Relaxed structures from a DFT study of the reaction Cr* + NbF5(g) → [1 Nb in Cr's place, with 2 F adsorbed]* + CrF3(g) at a top Cr atom (originally bonded to 5 O) on bare Cr2O3(01-12)

They can include metastable forms and reference structures, such as a clean host or a free molecule. Learned potentials proposed many of the starting structures, and made any amorphous part.

A slab (Cr59F2NbO90, net moment 3 μB), relaxed in r2SCAN+rVV10 with the first 40 atoms held:
152
Lattice="11.2224 0 0 0.7753 11.764 0 0 0 30" pbc="T T F"
O 6.699 0.381 6.001
O 8.781 2.297 6
O 2.366 2.734 6.001
O 4.447 4.649 6.001
O 9.254 5.087 6.001
O 11.336 7.002 6
O 4.92 7.439 6.001
O 7.002 9.354 6
O 11.809 9.793 6
O 2.668 11.708 6
Cr 8.528 0.431 6.454
Cr 0.94 1.505 6.454
Cr 4.194 2.784 6.455
Cr 7.828 3.858 6.454
Cr 11.083 5.137 6.454
Cr 3.494 6.21 6.454
Cr 6.749 7.489 6.454
Cr 10.383 8.564 6.454
Cr 2.415 9.842 6.454
Cr 6.048 10.916 6.454
O 10.481 0.625 7.013
O 4.371 0.895 7.015
O 6.147 2.977 7.014
O 11.26 3.249 7.014
O 1.813 5.33 7.013
O 6.926 5.601 7.015
O 8.702 7.683 7.013
O 2.592 7.954 7.014
O 4.368 10.035 7.013
O 9.481 10.307 7.014
Cr 6.224 1.165 7.738
Cr 9.699 2.325 7.737
Cr 1.89 3.519 7.738
Cr 5.364 4.678 7.737
Cr 8.779 5.871 7.738
Cr 1.031 7.031 7.737
Cr 4.445 8.223 7.737
Cr 7.92 9.383 7.737
Cr 11.334 10.577 7.737
Cr 3.585 11.736 7.737
O 8.145 1.103 8.205
O 1.712 1.55 8.206
O 3.811 3.456 8.207
O 8.601 3.903 8.206
O 10.7 5.809 8.209
O 4.263 6.255 8.208
O 6.366 8.16 8.207
O 11.154 8.608 8.207
O 2.031 10.514 8.205
O 6.821 10.96 8.206
O 5.558 1.512 9.57
O 10.353 1.957 9.569
O 1.226 3.871 9.573
O 6.02 4.309 9.57
O 8.116 6.219 9.574
O 1.679 6.672 9.584
O 3.78 8.571 9.573
O 8.574 9.016 9.574
O 10.673 10.921 9.574
O 4.238 11.368 9.571
Cr 8.826 0.722 10.002
Cr 1.026 1.912 10.001
Cr 4.488 3.078 10.001
Cr 7.918 4.262 10.002
Cr 11.378 5.439 10.005
Cr 3.577 6.62 10.005
Cr 7.043 7.786 10.004
Cr 10.474 8.974 10.005
Cr 2.707 10.138 10.004
Cr 6.135 11.323 10.002
O 1.128 0.087 10.692
O 2.902 2.168 10.69
O 8.015 2.436 10.69
O 9.792 4.522 10.691
O 3.682 4.791 10.692
O 5.456 6.873 10.692
O 10.569 7.146 10.703
O 1.123 9.223 10.699
O 6.236 9.496 10.692
O 8.011 11.575 10.69
Cr 2.999 0.336 11.38
Cr 6.429 1.521 11.377
Cr 9.889 2.69 11.377
Cr 2.097 3.874 11.377
Cr 5.558 5.043 11.374
Cr 8.982 6.231 11.378
Cr 1.212 7.412 11.412
Cr 4.647 8.587 11.379
Cr 8.109 9.751 11.381
Cr 11.552 10.935 11.399
O 4.896 0.291 11.806
O 9.69 0.738 11.802
O 0.565 2.65 11.804
O 5.358 3.09 11.805
O 7.454 4.996 11.808
O 1.025 5.446 11.821
O 3.12 7.351 11.817
O 7.912 7.797 11.812
O 10.01 9.704 11.818
O 3.568 10.146 11.806
O 2.314 0.696 13.177
O 7.096 1.143 13.172
O 9.209 3.057 13.171
O 2.777 3.502 13.172
O 4.884 5.406 13.175
O 9.669 5.856 13.178
O 0.574 7.76 13.24
O 5.321 8.212 13.18
O 7.425 10.11 13.18
O 0.971 10.576 13.198
Cr 9.02 1.076 13.638
Cr 1.215 2.277 13.636
Cr 4.694 3.427 13.64
Cr 8.11 4.614 13.636
Cr 11.588 5.798 13.617
Cr 3.797 6.968 13.635
Cr 7.252 8.155 13.645
Cr 10.68 9.362 13.616
Cr 2.868 10.515 13.643
Cr 6.316 11.686 13.645
O 10.868 1.38 14.334
O 4.758 1.621 14.364
O 6.547 3.707 14.357
O 0.439 3.989 14.365
O 2.214 6.063 14.391
O 7.333 6.333 14.36
O 9.115 8.413 14.371
O 2.95 8.648 14.397
O 4.752 10.755 14.365
O 9.862 11.026 14.356
Cr 3.081 0.731 14.944
Cr 6.714 1.819 14.925
Cr 9.977 3.083 14.936
Cr 2.395 4.146 14.934
Cr 5.649 5.437 14.934
Cr 9.23 6.513 14.916
Cr 4.955 8.883 14.941
Cr 8.204 10.173 14.936
Cr 11.765 11.358 15.114
Nb 1.375 7.795 15.346
O 8.533 1.881 15.35
O 2.13 2.301 15.372
O 4.226 4.211 15.376
O 9.013 4.664 15.378
O 11.106 6.577 15.421
O 4.703 7.006 15.366
O 6.771 8.924 15.38
O 11.608 9.335 15.432
O 2.437 11.272 15.363
O 7.233 11.718 15.373
F 10.513 0.085 16.772
F 2.13 7.583 17.035

A slab (Cr59F2NbO90, net moment 3 μB), relaxed in r2SCAN+rVV10 with the first 40 atoms held:
152
Lattice="11.2224 0 0 0.7753 11.764 0 0 0 30" pbc="T T F"
O 6.699 0.381 6.001
O 8.781 2.297 6
O 2.366 2.734 6.001
O 4.447 4.649 6.001
O 9.254 5.087 6.001
O 11.336 7.002 6
O 4.92 7.439 6.001
O 7.002 9.354 6
O 11.809 9.793 6
O 2.668 11.708 6
Cr 8.528 0.431 6.454
Cr 0.94 1.505 6.454
Cr 4.194 2.784 6.455
Cr 7.828 3.858 6.454
Cr 11.083 5.137 6.454
Cr 3.494 6.21 6.454
Cr 6.749 7.489 6.454
Cr 10.383 8.564 6.454
Cr 2.415 9.842 6.454
Cr 6.048 10.916 6.454
O 10.481 0.625 7.013
O 4.371 0.895 7.015
O 6.147 2.977 7.014
O 11.26 3.249 7.014
O 1.813 5.33 7.013
O 6.926 5.601 7.015
O 8.702 7.683 7.013
O 2.592 7.954 7.014
O 4.368 10.035 7.013
O 9.481 10.307 7.014
Cr 6.224 1.165 7.738
Cr 9.699 2.325 7.737
Cr 1.89 3.519 7.738
Cr 5.364 4.678 7.737
Cr 8.779 5.871 7.738
Cr 1.031 7.031 7.737
Cr 4.445 8.223 7.737
Cr 7.92 9.383 7.737
Cr 11.334 10.577 7.737
Cr 3.585 11.736 7.737
O 8.145 1.102 8.205
O 1.711 1.55 8.206
O 3.811 3.455 8.207
O 8.601 3.902 8.205
O 10.701 5.81 8.207
O 4.263 6.255 8.207
O 6.366 8.16 8.205
O 11.155 8.608 8.206
O 2.032 10.513 8.207
O 6.82 10.96 8.206
O 5.558 1.512 9.572
O 10.353 1.955 9.569
O 1.226 3.868 9.573
O 6.018 4.31 9.572
O 8.117 6.217 9.571
O 1.679 6.67 9.583
O 3.778 8.571 9.572
O 8.575 9.013 9.571
O 10.669 10.921 9.574
O 4.237 11.367 9.572
Cr 8.82 0.726 10.001
Cr 1.026 1.913 10.001
Cr 4.489 3.081 10.004
Cr 7.918 4.267 10.004
Cr 11.375 5.437 10.005
Cr 3.576 6.618 10.004
Cr 7.045 7.778 10.002
Cr 10.47 8.964 10.001
Cr 2.707 10.136 10.004
Cr 6.136 11.322 10.003
O 1.125 0.085 10.691
O 2.901 2.168 10.691
O 8.014 2.435 10.689
O 9.793 4.515 10.689
O 3.68 4.791 10.694
O 5.455 6.872 10.69
O 10.569 7.145 10.702
O 1.121 9.226 10.698
O 6.234 9.494 10.689
O 8.01 11.576 10.69
Cr 3.002 0.34 11.377
Cr 6.428 1.524 11.38
Cr 9.887 2.692 11.378
Cr 2.094 3.878 11.379
Cr 5.56 5.044 11.38
Cr 8.991 6.22 11.401
Cr 1.208 7.406 11.409
Cr 4.649 8.581 11.377
Cr 8.103 9.747 11.379
Cr 11.538 10.937 11.376
O 4.896 0.292 11.809
O 9.689 0.734 11.804
O 0.564 2.649 11.807
O 5.358 3.091 11.808
O 7.454 4.997 11.805
O 1.015 5.445 11.818
O 3.117 7.35 11.813
O 7.912 7.796 11.804
O 10.007 9.703 11.81
O 3.575 10.149 11.813
O 2.317 0.696 13.178
O 7.1 1.147 13.178
O 9.209 3.046 13.172
O 2.774 3.507 13.176
O 4.887 5.405 13.183
O 9.655 5.862 13.19
O 0.556 7.759 13.231
O 5.319 8.209 13.174
O 7.428 10.116 13.173
O 0.984 10.56 13.185
Cr 9.015 1.084 13.636
Cr 1.221 2.29 13.637
Cr 8.127 4.644 13.646
Cr 11.545 5.799 13.612
Cr 3.796 6.969 13.633
Cr 7.255 8.137 13.64
Cr 10.646 9.316 13.603
Cr 2.907 10.505 13.64
Cr 4.702 3.437 13.65
Cr 6.326 11.685 13.65
O 10.885 1.351 14.34
O 9.102 8.423 14.35
O 4.765 1.623 14.372
O 6.549 3.701 14.365
O 0.436 3.988 14.364
O 2.21 6.076 14.391
O 7.315 6.328 14.356
O 2.949 8.653 14.385
O 4.751 10.761 14.371
O 9.885 11.026 14.361
Cr 3.093 0.747 14.932
Cr 6.724 1.818 14.936
Cr 9.971 3.104 14.932
Cr 2.396 4.162 14.936
Cr 5.664 5.447 14.945
Cr 4.952 8.876 14.936
Cr 8.195 10.141 14.935
Cr 11.812 11.292 14.905
Cr 9.175 6.549 15.111
O 8.558 1.852 15.372
O 2.133 2.307 15.376
O 4.22 4.215 15.381
O 9 4.622 15.383
O 11.136 6.572 15.427
O 4.697 7.009 15.361
Nb 1.364 7.771 15.351
O 6.757 8.934 15.357
O 11.617 9.359 15.413
O 2.413 11.292 15.369
O 7.239 11.714 15.379
F 8.738 7.078 16.771
F 2.144 7.64 17.036

A slab (Cr59F2NbO90, net moment 3 μB), relaxed in r2SCAN+rVV10 with the first 40 atoms held:
152
Lattice="11.2224 0 0 0.7753 11.764 0 0 0 30" pbc="T T F"
O 6.699 0.381 6.001
O 8.781 2.297 6
O 2.366 2.734 6.001
O 4.447 4.649 6.001
O 9.254 5.087 6.001
O 11.336 7.002 6
O 4.92 7.439 6.001
O 7.002 9.354 6
O 11.809 9.793 6
O 2.668 11.708 6
Cr 8.528 0.431 6.454
Cr 0.94 1.505 6.454
Cr 4.194 2.784 6.455
Cr 7.828 3.858 6.454
Cr 11.083 5.137 6.454
Cr 3.494 6.21 6.454
Cr 6.749 7.489 6.454
Cr 10.383 8.564 6.454
Cr 2.415 9.842 6.454
Cr 6.048 10.916 6.454
O 10.481 0.625 7.013
O 4.371 0.895 7.015
O 6.147 2.977 7.014
O 11.26 3.249 7.014
O 1.813 5.33 7.013
O 6.926 5.601 7.015
O 8.702 7.683 7.013
O 2.592 7.954 7.014
O 4.368 10.035 7.013
O 9.481 10.307 7.014
Cr 6.224 1.165 7.738
Cr 9.699 2.325 7.737
Cr 1.89 3.519 7.738
Cr 5.364 4.678 7.737
Cr 8.779 5.871 7.738
Cr 1.031 7.031 7.737
Cr 4.445 8.223 7.737
Cr 7.92 9.383 7.737
Cr 11.334 10.577 7.737
Cr 3.585 11.736 7.737
O 8.144 1.103 8.205
O 1.711 1.55 8.206
O 3.81 3.456 8.206
O 8.602 3.903 8.204
O 10.701 5.81 8.209
O 4.263 6.255 8.208
O 6.366 8.16 8.207
O 11.154 8.608 8.208
O 2.031 10.513 8.207
O 6.821 10.959 8.206
O 5.558 1.512 9.571
O 10.351 1.959 9.568
O 1.226 3.871 9.573
O 6.019 4.308 9.569
O 8.115 6.22 9.573
O 1.68 6.673 9.585
O 3.779 8.572 9.575
O 8.576 9.016 9.573
O 10.672 10.922 9.578
O 4.238 11.368 9.572
Cr 8.825 0.732 10.003
Cr 1.021 1.916 10.002
Cr 4.488 3.079 10.002
Cr 7.917 4.262 10
Cr 11.376 5.438 10.005
Cr 3.578 6.618 10.005
Cr 7.044 7.784 10.001
Cr 10.474 8.97 10.004
Cr 2.707 10.139 10.003
Cr 6.137 11.325 10.002
O 1.125 0.086 10.691
O 2.901 2.168 10.691
O 8.01 2.436 10.688
O 9.792 4.524 10.692
O 3.682 4.792 10.693
O 5.457 6.873 10.691
O 10.57 7.147 10.704
O 1.122 9.229 10.703
O 6.236 9.496 10.69
O 8.011 11.576 10.69
Cr 3.001 0.341 11.377
Cr 6.429 1.524 11.382
Cr 9.877 2.698 11.397
Cr 2.097 3.874 11.38
Cr 5.562 5.041 11.375
Cr 8.981 6.225 11.38
Cr 1.212 7.411 11.409
Cr 4.65 8.583 11.377
Cr 8.107 9.752 11.377
Cr 11.539 10.946 11.383
O 4.895 0.292 11.808
O 9.69 0.739 11.804
O 0.564 2.653 11.803
O 5.357 3.09 11.805
O 7.457 4.989 11.8
O 1.027 5.45 11.82
O 3.121 7.351 11.819
O 7.913 7.797 11.808
O 10.009 9.705 11.818
O 3.575 10.147 11.811
O 2.318 0.69 13.176
O 7.094 1.15 13.179
O 9.217 3.047 13.181
O 2.779 3.512 13.175
O 4.89 5.405 13.177
O 9.675 5.853 13.176
O 0.57 7.764 13.237
O 5.324 8.208 13.178
O 7.426 10.111 13.174
O 0.982 10.567 13.197
Cr 9.024 1.125 13.649
Cr 1.213 2.292 13.637
Cr 4.697 3.428 13.646
Cr 8.128 4.583 13.634
Cr 11.584 5.788 13.611
Cr 3.803 6.964 13.637
Cr 7.254 8.146 13.639
Cr 10.658 9.333 13.612
Cr 2.909 10.508 13.641
Cr 6.323 11.689 13.645
O 10.889 1.348 14.336
O 0.46 3.996 14.347
O 7.334 6.331 14.348
O 4.762 1.618 14.366
O 6.55 3.697 14.363
O 2.214 6.075 14.399
O 9.114 8.411 14.367
O 2.957 8.651 14.397
O 4.758 10.748 14.37
O 9.886 11.029 14.363
Cr 3.097 0.745 14.932
Cr 6.728 1.814 14.943
Cr 2.386 4.145 14.948
Cr 5.663 5.428 14.935
Cr 9.219 6.49 14.922
Cr 4.964 8.871 14.942
Cr 8.201 10.166 14.925
Cr 11.816 11.319 14.924
Cr 10.04 3.091 15.127
Nb 1.373 7.778 15.342
O 8.539 1.837 15.378
O 2.152 2.296 15.356
O 4.231 4.211 15.378
O 8.985 4.671 15.373
O 11.103 6.591 15.425
O 4.71 7.002 15.366
O 6.78 8.922 15.378
O 11.62 9.357 15.424
O 2.421 11.285 15.368
O 7.234 11.707 15.377
F 10.749 2.975 16.773
F 2.128 7.622 17.036

A molecule (CrF3, net moment 3 μB), relaxed in r2SCAN+rVV10:
4
CrF3
Cr -0.002 0.004 0.003
F -1.215 -1.045 0.637
F 1.491 0.203 0.842
F -0.274 0.838 -1.482
